Relaxed surfaces of Hf2V2AsC3 (P63/mmc)

Miller indices refer to the conventional cell with roughly a = 3.2 Å, c = 21.8 Å. A slab's termination, or an adsorbate's site, needn't be the most stable one. Unless it was free, the lattice is the bulk crystal's, which may come from another functional.

A (0001) slab with As beyond the crystal's formula (As3C6Hf4V4), relaxed in PBEsol:
17
Lattice="3.1767 0 0 -1.5883 2.7511 0 0 0 36.8038" pbc="T T F"
As 0 1.834 7.356
V 0 0 9.23
C 1.588 0.917 10.214
Hf 0 1.834 11.641
C 0 0 12.944
Hf 1.588 0.917 14.278
C 0 1.834 15.678
V 0 0 16.658
As 1.588 0.917 18.402
V 0 0 20.146
C 0 1.834 21.126
Hf 1.588 0.917 22.525
C 0 0 23.86
Hf 0 1.834 25.163
C 1.588 0.917 26.59
V 0 0 27.573
As 0 1.834 29.448
